Relaxed structures: Pm-3n W(110) on P42/nmc HfO2(100)

1 cell of W(110) on 2 of HfO2(100), with [001] along [001]; the film is strained by +2.3% and +0.1% in the plane and −0.5% along its normal. The learned potential PET-MAD placed the film on the substrate, for up to three pairs of terminations. DFT then relaxed up to 6 Å on each side of the interface, with the rest of the substrate held and the rest of the film rigid, and the same atoms of each slab alone.

The interface (Hf22O44W32), relaxed in r2SCAN+rVV10:
98
Lattice="0 5.1523 0 -7.1284 0 0 0 0 48" pbc="T T F"
O -5.346 0.911 7.445
O -1.782 0.911 7.445
O -5.348 3.343 7.51
O -1.783 3.343 7.51
Hf -3.565 2.046 7.785
Hf -0.001 2.046 7.785
Hf -5.346 4.676 9.049
Hf -1.782 4.676 9.049
O -7.127 0.693 9.297
O -3.563 0.693 9.297
O -3.565 3.313 9.344
O -0.001 3.313 9.344
O -5.348 4.135 11.11
O -1.784 4.135 11.11
O -5.346 1.568 11.266
O -1.782 1.568 11.266
Hf -7.126 2.522 11.276
Hf -3.562 2.522 11.276
Hf -5.346 0 12.949
Hf -1.782 0 12.949
O -3.564 1.038 12.949
O 0 1.038 12.949
O -3.564 3.615 12.949
O 0 3.615 12.949
O -5.346 1.538 14.731
O -1.782 1.538 14.731
Hf -3.564 2.576 14.731
Hf 0 2.576 14.731
O -5.346 4.114 14.731
O -1.782 4.114 14.731
Hf -5.346 0 16.513
Hf -1.782 0 16.513
O -3.564 1.038 16.513
O 0 1.038 16.513
O -3.564 3.615 16.513
O 0 3.615 16.513
O -5.346 1.538 18.295
O -1.782 1.538 18.295
Hf -3.564 2.576 18.295
Hf 0 2.576 18.295
O -5.346 4.114 18.295
O -1.782 4.114 18.295
Hf -5.346 0 20.078
Hf -1.782 0 20.078
O -3.564 1.038 20.078
O 0 1.038 20.078
O -3.564 3.615 20.078
O 0 3.615 20.078
O -1.735 1.564 21.801
Hf -0.011 2.583 21.814
O -5.412 1.518 21.908
Hf -3.568 2.58 21.928
O -5.269 4.102 21.856
O -1.855 4.111 21.896
O -3.518 0.938 23.317
Hf -5.316 0.021 23.627
O -7.101 3.685 23.561
Hf -1.83 5.126 23.681
O -0.069 1.057 23.753
O -3.616 3.63 23.841
O -5.136 1.632 25.084
Hf -0.119 2.551 25.24
O -1.947 1.53 25.52
O -1.657 4.121 25.56
O -5.596 4.107 25.673
Hf -3.506 2.934 25.83
W -5.401 0.682 26.886
W -1.615 0.327 27.366
W -6.166 3.274 27.725
W -3.819 1.862 28.627
W -3.721 4.439 28.6
W -6.649 0.634 29.129
W -1.116 3.141 29.241
W -1.983 0.594 30.237
W -5.603 3.209 30.257
W -4.757 0.624 31.086
W -2.88 3.184 31.116
W -0.256 1.88 31.972
W -0.258 4.462 31.973
W -2.933 0.601 32.868
W -4.714 3.175 32.867
W -5.607 0.601 33.754
W -2.042 3.176 33.754
W -1.151 0.6 34.641
W -6.496 3.176 34.639
W -3.836 1.884 35.537
W -3.833 4.465 35.537
W -6.462 0.601 36.403
W -1.177 3.173 36.379
W -5.617 3.176 37.241
W -2.069 0.597 37.268
W -2.975 3.17 38.212
W -4.717 0.597 38.329
W -0.292 1.879 38.898
W -0.284 4.462 38.897
W -4.943 3.153 39.716
W -2.656 0.579 39.89
W -2.174 3.159 40.563

The strained slab of Pm-3n W(110) alone (W32), relaxed in r2SCAN+rVV10:
32
Lattice="0 5.1523 0 -7.1284 0 0 0 0 26.88" pbc="T T F"
W -5.774 0.512 6.576
W -6.209 3.131 7.315
W -1.404 0.25 7.415
W -3.848 4.441 8.209
W -3.888 1.835 8.291
W -6.583 0.568 8.946
W -1.187 3.145 8.87
W -2.077 0.607 9.927
W -5.645 3.179 9.92
W -4.774 0.616 10.794
W -2.941 3.207 10.771
W -0.313 1.903 11.662
W -0.31 4.469 11.66
W -2.967 0.616 12.555
W -4.748 3.19 12.554
W -5.642 0.615 13.44
W -2.076 3.191 13.44
W -1.186 0.614 14.327
W -6.531 3.191 14.326
W -3.87 1.898 15.224
W -3.868 4.479 15.224
W -6.497 0.615 16.09
W -1.212 3.188 16.065
W -5.652 3.191 16.927
W -2.103 0.612 16.954
W -3.01 3.185 17.898
W -4.752 0.611 18.015
W -0.326 1.893 18.585
W -0.319 4.476 18.583
W -4.977 3.168 19.402
W -2.691 0.593 19.577
W -2.208 3.174 20.249

The interface (Hf22O44W32), relaxed in r2SCAN+rVV10:
98
Lattice="0 5.1523 0 -7.1284 0 0 0 0 46.08" pbc="T T F"
O -5.346 0.911 6.712
O -1.782 0.911 6.712
O -5.348 3.343 6.777
O -1.783 3.343 6.777
Hf -3.565 2.046 7.052
Hf -0.001 2.046 7.052
Hf -5.346 4.676 8.316
Hf -1.782 4.676 8.316
O -7.127 0.693 8.564
O -3.563 0.693 8.564
O -3.565 3.313 8.611
O -0.001 3.313 8.611
O -5.348 4.135 10.377
O -1.784 4.135 10.377
O -5.346 1.568 10.533
O -1.782 1.568 10.533
Hf -7.126 2.522 10.543
Hf -3.562 2.522 10.543
Hf -5.346 0 12.216
Hf -1.782 0 12.216
O -3.564 1.038 12.216
O 0 1.038 12.216
O -3.564 3.615 12.216
O 0 3.615 12.216
O -5.346 1.538 13.998
O -1.782 1.538 13.998
Hf -3.564 2.576 13.998
Hf 0 2.576 13.998
O -5.346 4.114 13.998
O -1.782 4.114 13.998
Hf -5.346 0 15.78
Hf -1.782 0 15.78
O -3.564 1.038 15.78
O 0 1.038 15.78
O -3.564 3.615 15.78
O 0 3.615 15.78
O -5.346 1.538 17.563
O -1.782 1.538 17.563
Hf -3.564 2.576 17.563
Hf 0 2.576 17.563
O -5.346 4.114 17.563
O -1.782 4.114 17.563
Hf -5.346 0 19.345
Hf -1.782 0 19.345
O -3.564 1.038 19.345
O 0 1.038 19.345
O -3.564 3.615 19.345
O 0 3.615 19.345
O -1.833 1.523 21.136
O -5.407 1.572 21.091
Hf -0.05 2.532 21.064
Hf -3.649 2.584 21.146
O -5.181 4.204 21.142
O -1.766 4.09 21.16
O -6.811 3.485 22.844
O -0.146 0.846 22.87
O -3.673 1.062 22.861
Hf -2.014 5.101 22.902
O -3.529 3.581 22.996
Hf -5.38 5.079 23.06
Hf -0.414 2.336 24.328
O -5.58 1.621 24.564
O -1.427 4.117 24.664
O -2.141 1.47 24.884
Hf -3.85 2.566 24.87
O -4.74 4.404 24.983
W -0.582 4.318 26.498
W -6.269 1.729 26.619
W -5.174 4.356 27.024
W -1.734 1.681 27.101
W -4.282 1.771 28.112
W -2.47 4.299 28.117
W -6.98 0.465 29.034
W -6.981 3.046 29.031
W -4.332 4.336 29.823
W -2.501 1.731 29.861
W -5.189 1.752 30.764
W -1.638 4.318 30.761
W -0.74 1.745 31.659
W -6.085 4.321 31.658
W -3.411 0.458 32.543
W -3.414 3.033 32.543
W -6.085 1.746 33.428
W -0.738 4.321 33.428
W -1.631 1.746 34.314
W -5.194 4.321 34.314
W -4.313 1.742 35.205
W -2.513 4.319 35.204
W -6.976 0.454 36.083
W -6.979 3.029 36.081
W -2.473 1.743 36.947
W -4.351 4.316 36.946
W -5.234 1.74 37.925
W -1.588 4.315 37.925
W -0.67 1.736 38.693
W -6.152 4.317 38.691
W -3.405 0.45 39.377
W -3.413 3.024 39.376

The strained slab of Pm-3n W(110) alone (W32), relaxed in r2SCAN+rVV10:
32
Lattice="0 5.1523 0 -7.1284 0 0 0 0 25.92" pbc="T T F"
W -6.453 1.796 6.548
W -0.267 4.372 6.547
W -1.718 1.796 7.15
W -5.002 4.372 7.15
W -4.304 1.796 8.06
W -2.416 4.372 8.06
W -6.924 0.508 9.008
W -6.924 3.084 9.008
W -2.461 1.796 9.81
W -4.259 4.372 9.81
W -5.138 1.796 10.74
W -1.582 4.372 10.741
W -0.687 1.796 11.623
W -6.032 4.372 11.622
W -3.359 0.509 12.508
W -3.362 3.084 12.508
W -6.033 1.797 13.393
W -0.686 4.372 13.392
W -1.579 1.797 14.279
W -5.142 4.372 14.279
W -4.261 1.793 15.17
W -2.461 4.37 15.168
W -6.923 0.505 16.048
W -6.927 3.08 16.046
W -2.421 1.794 16.912
W -4.299 4.366 16.91
W -5.181 1.791 17.89
W -1.536 4.366 17.89
W -0.618 1.787 18.657
W -6.1 4.368 18.656
W -3.353 0.501 19.342
W -3.361 3.075 19.341
